Relaxed surfaces of Ca2Nb2O7 (Fd-3m)

Miller indices refer to the conventional cell with roughly a = 10.6 Å. A slab's termination, or an adsorbate's site, needn't be the most stable one. Unless it was free, the lattice is the bulk crystal's, which may come from another functional.

A (111) slab (16 Ca, 16 Nb and 56 O atoms), relaxed in r2SCAN with the first 38 atoms held:
88
Lattice="7.3785 0 0 0 12.7799 0 0 0 27.069" pbc="T T F"
Ca 1.845 1.065 11.621
Nb 5.534 1.065 11.621
Nb 0 4.26 11.621
Nb 3.689 4.26 11.621
Nb 1.845 7.455 11.621
Ca 5.534 7.455 11.621
Nb 0 10.65 11.621
Nb 3.689 10.65 11.621
O 1.845 3.684 12.028
O 0.424 6.145 12.028
O 3.265 6.145 12.028
O 5.534 10.074 12.028
O 4.113 12.535 12.028
O 6.955 12.535 12.028
O 5.534 1.554 13.534
O 4.113 4.015 13.534
O 6.955 4.015 13.534
O 1.845 7.944 13.534
O 0.424 10.405 13.534
O 3.265 10.405 13.534
O 1.845 1.065 13.881
O 5.534 7.455 13.881
Ca 0 0 14.634
Ca 3.689 0 14.634
Ca 1.845 3.195 14.634
Nb 5.534 3.195 14.634
Ca 0 6.39 14.634
Ca 3.689 6.39 14.634
Nb 1.845 9.585 14.634
Ca 5.534 9.585 14.634
O 1.845 5.325 15.387
O 5.534 11.715 15.387
O 4.113 2.375 15.733
O 6.955 2.375 15.733
O 5.534 4.835 15.733
O 0.424 8.765 15.733
O 3.265 8.765 15.733
O 1.845 11.225 15.733
O 5.591 11.761 7.103
O 0.693 6.242 7.494
O 1.898 3.604 7.617
O 1.867 9.528 8.027
O 5.544 3.227 8.061
Nb 1.67 5.149 8.547
Ca 0.02 2.281 8.62
Ca 0.223 8.256 8.599
Ca 3.648 2.387 8.669
Ca 5.593 5.241 8.789
Ca 1.826 11.53 8.759
Nb 5.541 11.726 8.834
Ca 3.555 8.513 8.857
O 1.844 0.958 9.257
O 5.521 7.495 9.251
O 5.551 0.67 9.554
O 4.02 10.839 9.56
O 7.049 10.872 9.574
O 0.307 4.479 9.661
O 3.353 4.629 9.669
O 1.951 6.966 9.733
O 4.11 2.35 11.158
O 6.964 2.35 11.17
O 5.553 4.851 11.212
O 0.414 8.794 11.176
O 3.296 8.794 11.213
O 1.846 11.23 11.182
O 3.334 0.152 17.059
O 1.836 2.737 17.186
O 6.939 6.693 17.297
O 3.992 6.628 17.454
Nb 0.008 8.525 17.549
O 5.528 9.143 17.512
Nb 7.325 2.222 17.574
Ca 1.936 5.194 17.571
Nb 1.922 11.694 17.587
Ca 5.415 11.7 17.617
O 0.66 0.37 17.843
Nb 3.637 2.078 17.884
O 5.61 1.465 18.001
Nb 5.455 5.369 18.016
O 0.418 10.471 17.961
O 4.074 3.971 18.165
O 7.051 3.959 18.163
O 1.707 8.065 18.246
Nb 3.686 8.475 18.158
O 3.244 10.549 18.27
O 3.055 1.494 19.408
O 5.673 5.884 19.628
O 4.097 8.292 19.793

A (211) slab (20 Ca, 20 Nb and 70 O atoms), relaxed in r2SCAN with the first 38 atoms held:
110
Lattice="7.3785 0 0 0 18.0735 0 0 0 25.6699" pbc="T T F"
O 1.845 4.925 11.194
O 1.845 9.444 11.194
O 4.113 10.95 11.525
O 6.955 10.95 11.525
O 4.113 15.468 11.525
O 6.955 15.468 11.525
Ca 0 0 11.77
Ca 3.689 0 11.77
Nb 0 9.037 11.77
Nb 3.689 9.037 11.77
O 0.424 2.605 12.015
O 3.265 2.605 12.015
O 0.424 7.124 12.015
O 3.265 7.124 12.015
O 5.534 8.63 12.345
O 5.534 13.148 12.345
Nb 1.845 6.024 12.835
Ca 5.534 6.024 12.835
O 1.845 12.802 12.835
Ca 1.845 15.061 12.835
Nb 5.534 15.061 12.835
O 1.845 17.32 12.835
O 5.534 3.419 13.324
O 5.534 16.974 13.324
O 0.424 4.925 13.655
O 3.265 4.925 13.655
O 0.424 9.444 13.655
O 3.265 9.444 13.655
Nb 0 3.012 13.9
Nb 3.689 3.012 13.9
Ca 0 12.049 13.9
Ca 3.689 12.049 13.9
O 4.113 1.099 14.145
O 6.955 1.099 14.145
O 4.113 14.654 14.145
O 6.955 14.654 14.145
O 1.845 2.605 14.475
O 1.845 7.124 14.475
O 3.305 0.159 7.241
O 5.403 8.634 7.193
O 1.002 1.592 7.411
Nb 7.339 2.998 7.63
O 0.206 14.311 7.726
O 5.749 2.303 7.759
Ca 3.672 12.363 7.792
O 3.398 14.591 7.835
Nb 2.055 0.001 8.495
O 0.505 16.998 8.593
Ca 5.371 17.928 8.602
O 1.784 6.69 8.678
O 2.312 11.019 8.654
Ca 1.845 8.921 8.786
Nb 5.464 9.252 8.814
O 5.461 11.094 8.844
O 5.534 15.717 9.134
O 0.304 3.596 9.326
Nb 0.008 15.046 9.274
O 3.294 3.533 9.448
Nb 3.663 15.105 9.551
O 3.253 17.135 9.607
Ca 3.529 5.922 9.766
O 4.028 8.473 9.826
O 7.003 8.568 9.765
Ca 0.114 6.066 9.903
O 4.091 13.159 9.945
O 1.748 1.196 10.048
O 6.997 13.158 10.015
O 1.813 14.797 10.112
O 5.551 0.808 10.586
Nb 2.023 3.014 10.611
O 5.523 5.322 10.678
Ca 1.83 12.14 10.656
Nb 5.59 12.223 10.726
Ca 5.548 3.02 10.782
Ca 5.548 9.029 14.888
Nb 5.59 17.899 14.944
O 5.523 6.727 14.992
Ca 1.83 17.983 15.014
Nb 2.023 9.035 15.059
O 5.551 11.241 15.084
O 1.748 10.853 15.621
O 1.813 15.325 15.558
O 4.091 16.964 15.725
O 6.997 16.965 15.655
O 4.028 3.576 15.844
Ca 0.114 5.983 15.767
O 7.003 3.481 15.905
Ca 3.529 6.127 15.903
O 3.253 12.987 16.063
Nb 3.663 15.017 16.118
O 3.294 8.516 16.222
O 0.304 8.453 16.343
Nb 0.008 15.076 16.396
O 5.534 14.405 16.536
O 5.461 0.955 16.826
Nb 5.464 2.797 16.856
Ca 1.845 3.128 16.884
O 2.312 1.03 17.016
O 1.784 5.359 16.992
Ca 5.371 12.195 17.068
O 0.505 13.124 17.077
Nb 2.055 12.048 17.175
O 3.398 15.531 17.834
O 5.749 9.746 17.911
O 0.206 15.812 17.944
Ca 3.672 17.759 17.878
Nb 7.339 9.051 18.04
O 1.002 10.457 18.258
O 3.305 11.89 18.429
O 5.403 3.415 18.477

A (111) slab (8 Ca, 8 Nb and 28 O atoms), relaxed in r2SCAN with the first 18 atoms held:
44
Lattice="7.3785 0 0 -3.6892 6.3899 0 0 0 25.5629" pbc="T T F"
O 0.424 2.375 11.214
O 3.265 2.375 11.214
O 1.845 4.835 11.214
Nb 1.845 1.065 11.621
Ca 5.534 1.065 11.621
Nb 0 4.26 11.621
Nb 3.689 4.26 11.621
O -1.845 3.684 12.028
O -3.265 6.145 12.028
O -0.424 6.145 12.028
O 1.845 1.554 13.534
O 0.424 4.015 13.534
O 3.265 4.015 13.534
O 5.534 1.065 13.881
Ca 0 0 14.634
Ca 3.689 0 14.634
Ca -1.845 3.195 14.634
Nb 1.845 3.195 14.634
O -1.845 3.573 7.716
O -3.362 6.201 7.716
O -0.328 6.201 7.716
O 1.845 3.195 8.14
Nb -1.845 5.325 8.357
Ca -0.039 2.107 8.583
Ca 3.728 2.107 8.583
Ca 1.845 5.37 8.583
O 5.534 1.065 9.438
O 1.845 0.548 9.85
O -0.448 4.519 9.85
O 4.137 4.519 9.85
O -1.845 5.325 15.684
O 0.364 2.34 15.908
O 3.325 2.34 15.908
O 1.845 4.904 15.908
Nb 0.077 2.174 17.736
Nb 3.612 2.174 17.736
Nb 1.845 5.236 17.736
Ca -1.845 5.325 17.805
O 4.145 0.263 17.861
O 6.923 0.263 17.861
O 5.534 2.669 17.861
O 1.845 1.558 18.399
O 0.427 4.013 18.399
O 3.262 4.013 18.399

A (100) slab (8 Ca, 8 Nb and 28 O atoms), relaxed in r2SCAN with the first 15 atoms held:
44
Lattice="7.3785 0 0 0 7.3785 0 0 0 25.4547" pbc="T T F"
Ca 1.845 1.845 11.423
Nb 5.534 1.845 11.423
Ca 1.845 5.534 11.423
Nb 5.534 5.534 11.423
O 5.534 3.689 12.128
O 4.113 1.421 12.727
O 6.955 1.421 12.727
O 1.845 3.689 12.727
O 4.113 5.958 12.727
O 6.955 5.958 12.727
O 1.845 0 13.327
Nb 0 0 14.032
Nb 3.689 0 14.032
Ca 0 3.689 14.032
Ca 3.689 3.689 14.032
O 0.186 4.479 7.4
O 0.104 1.401 7.57
O 3.14 5.506 7.902
O 5.136 3.19 8.086
Nb 7.157 2.998 8.341
Ca 0.599 6.528 8.362
Nb 3.552 3.968 8.8
O 1.864 3.214 9.103
Ca 3.778 0.047 9.153
O 6.837 5.233 10.132
O 1.876 7.299 10.1
O 4.059 2.214 10.269
O 6.95 2.333 10.258
O 3.923 5.062 10.339
O 5.391 7.372 10.797
O 5.533 7.368 14.902
O 3.312 1.629 15.283
O 0.385 5.74 15.263
O 5.536 3.685 15.4
O 0.451 1.308 15.504
O 3.226 6.053 15.525
Ca 5.629 1.81 16.359
Ca 5.442 5.557 16.365
Nb 1.373 5.622 16.835
Nb 2.337 1.765 16.86
O 1.839 3.691 16.883
O 1.854 0.008 17.529
O 3.825 1.902 17.836
O 7.26 5.512 17.818

A (331) slab (20 Ca, 20 Nb and 70 O atoms), relaxed in r2SCAN with the first 44 atoms held:
110
Lattice="7.3785 0 0 3.6892 16.081 0 0 0 26.8519" pbc="T T F"
O 1.845 1.532 11.238
Nb 3.689 0.846 11.4
Nb 7.378 0.846 11.4
Ca 5.534 8.887 11.4
Nb 9.223 8.887 11.4
O 5.534 0.16 11.562
O 3.265 7.715 12.112
O 7.802 7.715 12.112
O 5.534 13.702 12.16
O 9.223 13.119 12.298
O 4.113 2.442 12.484
O 6.955 2.442 12.484
Ca 1.845 3.809 12.597
Nb 5.534 3.809 12.597
Ca 3.689 11.849 12.597
Ca 7.378 11.849 12.597
O 4.113 5.175 12.71
O 6.955 5.175 12.71
O 5.534 10.58 12.896
O 9.223 9.996 13.034
O 4.113 15.984 13.082
O 6.955 15.984 13.082
O 5.534 7.457 13.632
Nb 3.689 6.771 13.794
Nb 7.378 6.771 13.794
Nb 5.534 14.811 13.794
Ca 9.223 14.811 13.794
O 1.845 6.085 13.956
O 4.113 13.639 14.506
O 6.955 13.639 14.506
O 5.534 3.546 14.554
O 1.845 2.962 14.692
O 3.265 8.366 14.878
O 7.802 8.366 14.878
Ca 3.689 1.693 14.991
Ca 7.378 1.693 14.991
Ca 5.534 9.733 14.991
Nb 9.223 9.733 14.991
O 3.265 11.1 15.104
O 7.802 11.1 15.104
O 5.534 0.423 15.29
O 5.534 15.921 15.428
O 4.113 5.827 15.476
O 6.955 5.827 15.476
O 3.323 7.044 7.529
O 7.744 7.044 7.529
O 1.845 1.217 7.672
O 3.224 9.675 7.749
O 7.844 9.675 7.749
Nb 1.845 8.041 7.844
Ca 5.534 8.137 7.809
Ca 3.818 16.03 8.067
Ca 7.25 16.03 8.067
O 9.223 15.138 8.216
O 5.534 14.338 8.252
O 4.077 4.003 8.357
O 6.991 4.003 8.357
O 5.534 10.55 8.8
O 9.223 11.757 8.846
Ca 1.845 2.972 8.924
Nb 5.534 3.198 9.102
Nb 3.607 10.956 9.077
Nb 7.46 10.956 9.077
O 4.178 1.699 9.726
O 6.89 1.699 9.726
O 5.534 7.331 9.782
O 1.845 7.838 9.754
Ca 3.692 5.847 9.899
Ca 7.375 5.847 9.899
O 4.099 12.582 9.976
O 6.969 12.582 9.976
Nb 5.534 14.001 10.035
Ca 9.223 14.063 10.159
O 4.099 15.291 10.367
O 6.969 15.291 10.367
O 1.845 4.745 10.486
O 5.534 4.289 10.652
O 3.345 10.028 10.693
O 7.723 10.028 10.693
O 9.223 13.458 16.015
Ca 1.845 4.775 16.131
Nb 3.666 12.659 16.227
Nb 7.401 12.659 16.227
Nb 5.534 4.841 16.302
O 5.534 12.033 16.429
O 9.223 9.357 16.926
O 4.022 3.529 17.112
O 7.046 3.529 17.112
O 5.534 8.918 17.065
Ca 9.223 15.495 17.113
O 3.658 0.915 17.227
O 7.409 0.915 17.227
Nb 5.534 15.598 17.349
Ca 3.68 7.589 17.428
Ca 7.388 7.589 17.428
O 4.121 14.372 17.352
O 6.947 14.372 17.352
O 1.845 6.46 17.46
O 5.534 5.888 17.768
O 3.189 11.812 17.838
O 7.879 11.812 17.838
Nb 3.613 2.291 18.396
Nb 7.454 2.291 18.396
Ca 5.534 10.513 18.441
Nb 9.223 10.321 18.541
O 1.845 3.119 18.767
O 1.845 0.639 18.909
O 5.534 2.168 19.076
O 3.347 9.574 19.265
O 7.721 9.574 19.265

A (110) slab (12 Ca, 12 Nb and 42 O atoms), relaxed in r2SCAN with the first 22 atoms held:
66
Lattice="7.3785 0 0 0 10.4347 0 0 0 24.667" pbc="T T F"
O 4.113 1.304 11.199
O 6.955 1.304 11.199
O 0.424 9.13 11.199
O 3.265 9.13 11.199
Ca 1.845 2.609 11.623
Nb 5.534 2.609 11.623
Nb 1.845 7.826 11.623
Ca 5.534 7.826 11.623
O 4.113 3.913 12.047
O 6.955 3.913 12.047
O 0.424 6.522 12.047
O 3.265 6.522 12.047
Ca 0 0 13.468
Ca 3.689 0 13.468
O 1.845 1.304 13.468
O 5.534 1.904 13.468
O 1.845 4.513 13.468
Nb 0 5.217 13.468
Nb 3.689 5.217 13.468
O 5.534 5.922 13.468
O 1.845 8.531 13.468
O 5.534 9.13 13.468
O 4.03 3.745 7.513
O 7.038 3.745 7.513
O 0.341 6.69 7.513
O 3.348 6.69 7.513
Nb 5.534 2.859 8.049
Nb 1.845 7.576 8.049
Ca 1.845 2.611 8.087
Ca 5.534 7.823 8.087
O 4.197 1.276 8.327
O 6.87 1.276 8.327
O 0.508 9.158 8.327
O 3.181 9.158 8.327
Ca 0 5.217 9.495
Ca 3.689 5.217 9.495
Nb 0 0 9.595
Nb 3.689 0 9.595
O 1.845 0.786 9.74
O 5.534 9.649 9.74
O 5.534 3.508 9.832
O 1.845 3.908 9.784
O 5.534 6.527 9.784
O 1.845 6.927 9.832
O 4.078 3.92 14.954
O 6.989 3.92 14.954
O 0.389 6.515 14.954
O 3.3 6.515 14.954
Ca 1.845 2.797 15.184
Ca 5.534 7.638 15.184
Nb 5.534 2.796 15.373
Nb 1.845 7.639 15.373
O 3.911 1.321 15.84
O 7.157 1.321 15.84
O 0.221 9.113 15.84
O 3.468 9.113 15.84
Nb 0 0 17.02
Nb 3.689 0 17.02
O 1.845 4.034 16.992
O 5.534 6.401 16.992
O 5.534 3.182 17.134
Ca 0 5.217 17.072
Ca 3.689 5.217 17.072
O 1.845 7.253 17.134
O 1.845 0.185 17.699
O 5.534 10.25 17.699

A (311) slab (16 Ca, 16 Nb and 56 O atoms), relaxed in r2SCAN with the first 34 atoms held:
88
Lattice="7.3785 0 0 -3.6892 12.2358 0 0 0 27.849" pbc="T T F"
O 0.424 9.282 11.623
O 3.265 9.282 11.623
Ca 1.845 0.556 11.836
Nb 5.534 0.556 11.836
Ca 0 6.674 11.836
Ca 3.689 6.674 11.836
O -0.424 4.066 12.049
O 4.113 4.066 12.049
O -1.845 10.312 12.772
O 0.424 11.852 12.835
O 3.265 11.852 12.835
O 1.845 6.118 13.016
O 5.534 1.924 13.26
Ca 1.845 3.893 13.409
Nb 5.534 3.893 13.409
Nb 0 10.011 13.409
Nb 3.689 10.011 13.409
O 5.534 5.862 13.558
O 1.845 1.669 13.802
O -0.424 8.17 13.983
O 4.113 8.17 13.983
O 1.845 9.711 14.047
O -0.424 3.72 14.77
O 4.113 3.72 14.77
Ca 0 1.112 14.982
Ca 3.689 1.112 14.982
Nb -1.845 7.23 14.982
Ca 1.845 7.23 14.982
O -0.424 10.74 15.195
O 4.113 10.74 15.195
O 1.845 4.75 15.918
O -0.424 6.291 15.981
O 4.113 6.291 15.981
O 5.534 0.556 16.162
O 1.845 10.311 8.435
O 0.11 2.157 8.468
O 3.579 2.157 8.468
O 0.33 5.07 8.772
O 3.36 5.07 8.772
Ca 5.534 5.942 8.901
Nb 1.845 6.261 9.059
Ca 0.097 12.199 9.062
Ca 3.592 12.199 9.062
O 0.589 7.926 9.312
O 3.1 7.926 9.312
O 5.534 3.811 9.704
O -1.845 11.475 9.774
Nb 0.005 3.224 9.904
Nb 3.684 3.224 9.904
Nb 1.845 9.278 9.956
O 1.845 11.382 10.539
O 1.845 3.157 10.556
Ca -1.845 9.307 10.614
O 1.845 5.874 10.731
O -1.845 7.108 10.659
O -0.367 1.46 10.862
O 4.056 1.46 10.862
O -1.845 8.671 16.374
Ca 1.845 10.506 16.356
Nb -0.007 4.389 16.505
Nb 3.696 4.389 16.505
Nb -1.845 10.644 16.52
O 1.845 0.335 16.682
O 1.845 8.378 16.911
O 0.467 2.697 17.202
O 3.222 2.697 17.202
O 5.534 4.122 17.279
O -0.33 10.441 17.859
O 4.02 10.441 17.859
Ca -0.05 7.923 18.043
Ca 3.739 7.923 18.043
Ca 5.534 1.477 18.094
Nb 1.845 1.533 18.357
O 0.32 5.305 18.452
O 3.369 5.305 18.452
O 0.313 0.712 19.01
O 3.377 0.712 19.01
O -1.845 7.262 18.994
Ca 5.534 5.334 19.375
Nb 1.845 4.822 19.483
O 1.845 2.963 19.719
Nb -0.031 10.839 19.707
Nb 3.72 10.839 19.707
O 1.845 11.528 19.844
O 0.341 9.182 20.095
O 3.348 9.182 20.095
O -1.845 11.052 20.417
O 1.845 5.625 21.012
